Relaxed crystal structures

HfTe3 (Cmcm), relaxed in r2SCAN+rVV10:
{"group": "Cmcm", "cell": {"a": 4.422, "b": 23.434, "c": 4.341}, "sites": [["Hf", "4c", 0, 0.1636, 0.25], ["Te", "4c", 0, 0.2905, 0.25], ["Te", "4c", 0, 0.5784, 0.25], ["Te", "4c", 0, 0.9227, 0.25]]}
